Relaxed structures: P21/c HfO2(11-1) on Pa-3 MgSe2(100)

2 cells of HfO2(11-1) on 2 of MgSe2(100), with [101] along [010]; the film is strained by −0.7% and −4.2% in the plane and +2.1% along its normal. The learned potential PET-MAD placed the film on the substrate, for up to three pairs of terminations. DFT then relaxed up to 6 Å on each side of the interface, with the rest of the substrate held and the rest of the film rigid, and the same atoms of each slab alone.

The interface (48 Hf, 24 Mg, 96 O and 48 Se atoms), relaxed in r2SCAN+rVV10:
216
Lattice="6.4411 0 0 0 12.8822 0 0 0 51.2" pbc="T T F"
Se 5.731 0.814 6.681
Se 3.928 4.031 6.677
Se 5.731 7.255 6.681
Se 3.928 10.472 6.677
Mg 3.337 0.027 7.608
Mg 6.322 3.251 7.608
Mg 3.337 6.468 7.608
Mg 6.322 9.692 7.608
Se 2.534 2.607 7.999
Se 0.686 5.831 8.001
Se 2.534 9.049 7.999
Se 0.686 12.272 8.001
Se 5.732 2.509 10.032
Se 3.929 5.727 10.034
Se 5.732 8.95 10.032
Se 3.929 12.168 10.034
Mg 3.185 3.2 10.625
Mg 0.034 6.424 10.628
Mg 3.185 9.642 10.625
Mg 0.034 12.865 10.628
Se 2.534 0.686 11.352
Se 0.686 3.907 11.352
Se 2.534 7.127 11.352
Se 0.686 10.348 11.352
Se 5.755 0.686 13.201
Se 3.907 3.907 13.201
Se 5.755 7.127 13.201
Se 3.907 10.348 13.201
Mg 3.22 0 13.887
Mg 0 3.22 13.887
Mg 3.22 6.441 13.887
Mg 0 9.662 13.887
Se 2.534 2.534 14.573
Se 0.686 5.755 14.573
Se 2.534 8.976 14.573
Se 0.686 12.196 14.573
Se 5.755 2.534 16.421
Se 3.907 5.755 16.421
Se 5.755 8.976 16.421
Se 3.907 12.196 16.421
Mg 0 0 17.107
Mg 3.22 3.22 17.107
Mg 0 6.441 17.107
Mg 3.22 9.662 17.107
Se 2.534 0.686 17.794
Se 0.686 3.907 17.794
Se 2.534 7.127 17.794
Se 0.686 10.348 17.794
Se 3.938 3.922 19.575
Se 5.729 7.133 19.63
Se 3.918 10.369 19.646
Se 5.812 0.667 19.718
Mg 6.44 3.267 20.33
Mg 3.157 6.406 20.285
Mg 6.416 9.64 20.365
Mg 3.285 12.859 20.389
Se 2.529 2.521 20.864
Se 0.617 5.765 21.034
Se 2.527 8.983 20.988
Se 0.733 12.182 21.128
Se 5.854 2.528 22.937
Se 3.837 5.899 22.88
Mg 3.258 3.378 23.147
Se 4.116 12.324 23.09
Se 5.667 8.936 23.224
Mg 3.105 9.752 23.399
Mg 0.368 0.138 23.839
Se 2.166 7.264 23.896
Se 2.802 1.098 24.183
Se 0.75 4.036 24.16
Se 0.701 10.379 24.43
Mg 5.78 6.407 24.575
O 0.583 0.315 25.875
O 4.306 6.614 25.969
O 0.415 6.052 26.334
O 3.55 12.248 26.462
O 5.402 2.573 26.553
O 2.434 8.992 26.596
Hf 2.42 6.85 26.7
O 2.507 4.739 26.755
Hf 5.336 0.391 26.933
Hf 0.53 3.962 27.014
O 5.705 11.24 27.112
O 1.803 2.396 27.247
O 5.171 8.82 27.173
Hf 0.584 9.697 27.345
Hf 3.836 10.393 27.275
Hf 1.984 0.36 27.412
Hf 3.704 3.281 27.463
Hf 5.413 6.836 27.642
O 5.162 4.704 27.93
O 1.896 11.142 27.968
O 3.849 1.279 28.176
O 0.813 7.752 28.19
O 0.153 0.482 28.492
O 3.461 6.931 28.472
O 0.863 4.324 29.108
O 4.039 10.708 29.219
O 3.485 3.545 29.512
O 0.256 9.978 29.531
O 2.279 0.126 29.761
O 5.569 6.568 29.805
Hf 5.405 4.427 30.069
Hf 2.127 10.887 30.097
O 5.611 2.402 30.157
O 2.423 8.858 30.204
Hf 3.723 1.517 30.356
Hf 0.549 7.995 30.358
Hf 0.419 0.849 30.515
Hf 3.651 7.285 30.507
O 1.771 6.421 30.714
O 4.967 12.852 30.701
Hf 2.027 4.414 30.796
Hf 5.259 10.835 30.839
O 1.846 2.273 31.102
O 5.075 8.705 31.112
O 3.922 5.289 31.332
O 0.686 11.75 31.368
O 0.139 4.469 31.72
O 3.36 10.91 31.72
O 3.983 1.978 32.375
O 0.762 8.419 32.375
O 0.195 1.143 32.743
O 3.416 7.585 32.743
O 2.265 4.189 32.982
O 5.485 10.63 32.982
Hf 2.079 2.05 33.281
Hf 5.3 8.491 33.281
O 2.348 0.028 33.374
O 5.569 6.469 33.374
Hf 3.682 5.618 33.572
Hf 0.461 12.059 33.572
Hf 0.36 4.9 33.725
Hf 3.58 11.341 33.725
O 4.913 4.049 33.926
O 1.692 10.49 33.926
Hf 5.183 2.029 34.016
Hf 1.963 8.47 34.016
O 1.776 6.331 34.314
O 4.997 12.772 34.314
O 0.625 2.931 34.554
O 3.846 9.372 34.554
O 3.278 2.096 34.923
O 0.058 8.537 34.923
O 3.902 6.046 35.578
O 0.681 12.488 35.578
O 0.114 5.212 35.946
O 3.334 11.653 35.946
O 5.404 1.816 36.185
O 2.183 8.257 36.185
Hf 1.998 6.118 36.484
Hf 5.219 12.559 36.484
O 2.267 4.096 36.577
O 5.487 10.537 36.577
Hf 0.38 3.245 36.775
Hf 3.601 9.686 36.775
Hf 3.499 2.527 36.928
Hf 0.278 8.968 36.928
O 1.611 1.676 37.129
O 4.832 8.117 37.129
Hf 5.102 6.097 37.219
Hf 1.881 12.538 37.219
O 4.915 3.958 37.517
O 1.695 10.399 37.517
O 3.765 0.558 37.757
O 0.544 6.999 37.757
O 3.197 6.164 38.127
O 6.418 12.605 38.127
O 0.6 3.674 38.782
O 3.82 10.115 38.782
O 3.253 2.839 39.149
O 0.032 9.28 39.149
O 5.328 5.869 39.392
O 2.107 12.31 39.392
Hf 5.143 3.735 39.677
Hf 1.923 10.176 39.677
O 5.421 1.723 39.762
O 2.201 8.164 39.762
Hf 3.533 0.856 39.988
Hf 0.312 7.297 39.988
Hf 0.216 0.172 40.157
Hf 3.437 6.613 40.157
O 1.548 5.729 40.347
O 4.768 12.171 40.347
Hf 1.798 3.691 40.419
Hf 5.018 10.132 40.419
O 1.653 1.567 40.733
O 4.873 8.008 40.733
O 3.698 4.597 40.972
O 0.477 11.038 40.972
O 6.326 3.816 41.366
O 3.106 10.257 41.366
O 3.808 1.311 41.99
O 0.587 7.752 41.99
O 0.006 0.413 42.323
O 3.227 6.855 42.323
O 2.046 3.445 42.543
O 5.267 9.886 42.543
Hf 1.895 1.35 43.032
Hf 3.433 4.889 43.045
Hf 5.116 7.791 43.032
Hf 0.213 11.33 43.045
O 5.327 5.757 43.217
O 2.106 12.198 43.217
Hf 0.178 4.169 43.345
Hf 3.399 10.61 43.345
Hf 4.91 1.315 43.653
O 4.679 3.441 43.724
Hf 1.689 7.756 43.653
O 1.459 9.883 43.724
O 1.719 5.547 44.018
O 4.939 11.988 44.018
O 0.354 2.238 44.12
O 3.574 8.679 44.12
O 3.171 1.381 44.535
O 6.391 7.822 44.535

The strained slab of P21/c HfO2(11-1) alone (48 Hf and 96 O atoms), relaxed in r2SCAN+rVV10:
144
Lattice="6.4411 0 0 0 12.8822 0 0 0 32" pbc="T T F"
O 0.783 0.329 6.731
O 4.004 6.771 6.731
O 0.379 5.898 7.135
O 3.599 12.339 7.136
O 5.457 2.582 7.255
O 2.237 9.024 7.254
O 2.495 4.698 7.544
O 5.716 11.139 7.544
Hf 5.48 0.384 7.612
Hf 2.26 6.825 7.613
Hf 0.561 3.967 7.911
Hf 3.781 10.408 7.911
O 1.849 2.381 8.058
O 5.069 8.822 8.059
Hf 2.054 0.342 8.219
Hf 3.739 3.252 8.216
Hf 5.275 6.783 8.219
Hf 0.519 9.693 8.216
O 5.135 4.687 8.715
O 1.915 11.128 8.715
O 3.951 1.276 8.938
O 0.731 7.718 8.938
O 0.149 0.366 9.275
O 3.37 6.807 9.275
O 0.855 4.327 9.891
O 4.076 10.768 9.892
O 3.482 3.541 10.282
O 0.261 9.982 10.282
O 2.304 0.126 10.535
O 5.524 6.567 10.535
Hf 5.379 4.446 10.841
Hf 2.158 10.887 10.841
O 5.635 2.408 10.899
O 2.414 8.849 10.899
Hf 3.742 1.518 11.098
Hf 0.521 7.959 11.098
Hf 0.423 0.843 11.269
Hf 3.644 7.284 11.269
O 1.753 6.416 11.503
O 4.974 12.857 11.503
Hf 2.035 4.405 11.573
Hf 5.255 10.846 11.573
O 1.851 2.27 11.858
O 5.072 8.711 11.858
O 3.915 5.289 12.108
O 0.695 11.73 12.108
O 0.142 4.462 12.472
O 3.362 10.903 12.472
O 3.986 1.971 13.127
O 0.765 8.412 13.127
O 0.198 1.136 13.494
O 3.418 7.577 13.494
O 2.268 4.182 13.734
O 5.488 10.623 13.734
Hf 2.082 2.043 14.033
Hf 5.303 8.484 14.033
O 2.351 0.021 14.126
O 5.572 6.462 14.126
Hf 3.685 5.611 14.323
Hf 0.464 12.052 14.323
Hf 0.363 4.893 14.477
Hf 3.583 11.334 14.477
O 4.916 4.042 14.677
O 1.695 10.483 14.677
Hf 5.186 2.021 14.767
Hf 1.966 8.463 14.767
O 1.779 6.323 15.066
O 4.999 12.764 15.066
O 0.628 2.924 15.305
O 3.849 9.365 15.305
O 3.281 2.089 15.675
O 0.06 8.53 15.675
O 3.905 6.039 16.33
O 0.684 12.48 16.33
O 0.117 5.204 16.697
O 3.337 11.646 16.697
O 5.407 1.809 16.937
O 2.186 8.25 16.937
Hf 2.001 6.111 17.236
Hf 5.221 12.552 17.236
O 2.27 4.089 17.329
O 5.49 10.53 17.329
Hf 0.383 3.238 17.526
Hf 3.603 9.679 17.526
Hf 3.502 2.52 17.68
Hf 0.281 8.961 17.68
O 1.614 1.669 17.881
O 4.834 8.11 17.881
Hf 5.105 6.09 17.97
Hf 1.884 12.531 17.97
O 4.918 3.95 18.269
O 1.698 10.392 18.269
O 3.768 0.551 18.508
O 0.547 6.992 18.508
O 3.2 6.157 18.878
O 6.42 12.598 18.878
O 0.603 3.666 19.533
O 3.823 10.107 19.533
O 3.256 2.831 19.901
O 0.035 9.273 19.901
O 5.331 5.862 20.144
O 2.11 12.303 20.144
Hf 5.146 3.728 20.428
Hf 1.926 10.169 20.428
O 5.424 1.716 20.514
O 2.204 8.157 20.514
Hf 3.536 0.849 20.74
Hf 0.315 7.29 20.74
Hf 0.219 0.165 20.909
Hf 3.439 6.606 20.909
O 1.55 5.722 21.099
O 4.771 12.163 21.099
Hf 1.801 3.684 21.17
Hf 5.021 10.125 21.17
O 1.655 1.56 21.485
O 4.876 8.001 21.485
O 3.701 4.59 21.724
O 0.48 11.031 21.724
O 6.329 3.808 22.118
O 3.108 10.249 22.118
O 3.811 1.304 22.741
O 0.59 7.745 22.741
O 0.009 0.406 23.075
O 3.229 6.847 23.075
O 2.049 3.438 23.295
O 5.27 9.879 23.295
Hf 1.898 1.343 23.783
Hf 3.436 4.882 23.796
Hf 5.119 7.784 23.783
Hf 0.216 11.322 23.796
O 5.33 5.75 23.969
O 2.109 12.191 23.969
Hf 0.181 4.162 24.097
Hf 3.402 10.603 24.097
Hf 4.912 1.308 24.404
Hf 1.692 7.749 24.404
O 4.682 3.434 24.476
O 1.462 9.875 24.476
O 1.722 5.539 24.77
O 4.942 11.98 24.77
O 0.356 2.231 24.871
O 3.577 8.672 24.871
O 3.174 1.374 25.286
O 6.394 7.815 25.286
